Relaxed structures: Im-3m Mo(110) on Pm-3m HoTl(110)

8 cells of Mo(110) on 3 of HoTl(110), with [001] along [1-11]; the film is strained by +2.6% and +2.6% in the plane and −2.0% along its normal. The learned potential PET-MAD placed the film on the substrate, for up to three pairs of terminations. DFT then relaxed up to 6 Å on each side of the interface, with the rest of the substrate held and the rest of the film rigid, and the same atoms of each slab alone.

The interface (Ho15Mo48Tl15), relaxed in r2SCAN+rVV10:
78
Lattice="3.7311 5.2765 0 -7.4621 5.2765 0 0 0 38.4" pbc="T T F"
Tl -1.873 2.643 7.123
Tl 1.858 2.643 7.123
Tl -1.873 7.92 7.123
Ho -0.007 0.007 7.228
Ho -3.738 5.284 7.228
Ho -0.007 5.284 7.228
Ho -3.733 2.643 9.926
Ho -0.002 2.643 9.926
Tl -5.6 5.284 9.918
Tl -1.869 5.284 9.918
Tl 1.862 5.284 9.918
Ho -3.733 7.919 9.926
Ho 0 0 12.592
Tl -1.866 2.638 12.592
Tl 1.865 2.638 12.592
Ho -3.731 5.277 12.592
Ho 0 5.277 12.592
Tl -1.866 7.915 12.592
Tl -5.616 5.044 15.238
Tl 1.84 5.028 15.186
Tl -1.835 5.078 15.174
Ho -0.029 2.408 15.341
Ho -3.749 7.691 15.31
Ho 0.02 7.729 15.343
Tl -1.862 2.268 18.045
Ho 0.004 4.918 17.983
Ho -3.541 5.106 17.978
Tl -5.786 7.384 18.027
Tl -1.674 7.711 18.021
Ho -3.907 10.005 17.989
Mo 0.032 1.018 20.477
Mo -3.765 3.473 20.472
Mo -0.983 3.604 20.495
Mo 1.88 3.634 20.481
Mo -1.879 6.138 20.476
Mo -4.679 6.206 20.508
Mo 0.985 6.166 20.492
Mo -2.804 8.813 20.508
Mo -1.87 2.238 22.617
Mo 0.921 2.243 22.613
Mo -5.603 4.875 22.609
Mo -2.81 4.863 22.624
Mo -0.005 4.876 22.636
Mo 2.801 4.892 22.627
Mo -3.737 7.512 22.615
Mo -0.927 7.513 22.608
Mo 0.002 0.925 24.786
Mo -3.743 3.548 24.783
Mo -0.94 3.558 24.791
Mo 1.869 3.562 24.794
Mo -4.673 6.192 24.788
Mo -1.878 6.188 24.793
Mo 0.928 6.192 24.791
Mo -2.8 8.83 24.786
Mo -1.871 2.236 26.962
Mo 0.927 2.236 26.962
Mo -5.602 4.874 26.962
Mo -2.804 4.874 26.962
Mo -0.005 4.874 26.962
Mo 2.793 4.874 26.962
Mo -3.736 7.512 26.962
Mo -0.938 7.512 26.962
Mo -0.005 0.916 29.162
Mo -3.736 3.554 29.162
Mo -0.938 3.555 29.162
Mo 1.86 3.555 29.162
Mo -4.669 6.193 29.162
Mo -1.871 6.193 29.162
Mo 0.928 6.193 29.162
Mo -2.804 8.831 29.162
Mo -1.871 2.239 31.211
Mo 0.928 2.239 31.211
Mo -5.602 4.877 31.211
Mo -2.803 4.877 31.211
Mo -0.005 4.877 31.211
Mo 2.793 4.877 31.211
Mo -3.736 7.515 31.211
Mo -0.938 7.515 31.211

The strained slab of Im-3m Mo(110) alone (Mo48), relaxed in r2SCAN+rVV10:
48
Lattice="3.7311 5.2765 0 -7.4621 5.2765 0 0 0 24" pbc="T T F"
Mo -0.007 0.885 6.659
Mo -3.738 3.524 6.659
Mo -0.94 3.524 6.659
Mo 1.858 3.524 6.659
Mo -4.671 6.162 6.659
Mo -1.873 6.162 6.659
Mo 0.925 6.162 6.659
Mo -2.806 8.8 6.659
Mo -1.873 2.205 8.716
Mo 0.925 2.205 8.716
Mo -5.604 4.843 8.716
Mo -2.805 4.843 8.716
Mo -0.007 4.843 8.716
Mo 2.791 4.843 8.716
Mo -3.738 7.481 8.716
Mo -0.94 7.481 8.716
Mo -0.008 0.885 10.901
Mo -3.739 3.524 10.901
Mo -0.94 3.524 10.901
Mo 1.858 3.524 10.901
Mo -4.671 6.162 10.901
Mo -1.873 6.162 10.901
Mo 0.925 6.162 10.901
Mo -2.806 8.8 10.901
Mo -1.873 2.205 13.076
Mo 0.925 2.205 13.076
Mo -5.604 4.843 13.076
Mo -2.806 4.843 13.076
Mo -0.007 4.843 13.076
Mo 2.791 4.843 13.076
Mo -3.738 7.481 13.076
Mo -0.94 7.481 13.076
Mo -0.007 0.885 15.276
Mo -3.738 3.523 15.276
Mo -0.94 3.523 15.276
Mo 1.858 3.523 15.276
Mo -4.671 6.162 15.276
Mo -1.873 6.162 15.276
Mo 0.926 6.162 15.276
Mo -2.805 8.8 15.276
Mo -1.872 2.207 17.325
Mo 0.926 2.207 17.325
Mo -5.604 4.846 17.325
Mo -2.805 4.846 17.325
Mo -0.007 4.846 17.325
Mo 2.791 4.846 17.325
Mo -3.738 7.484 17.325
Mo -0.94 7.484 17.325
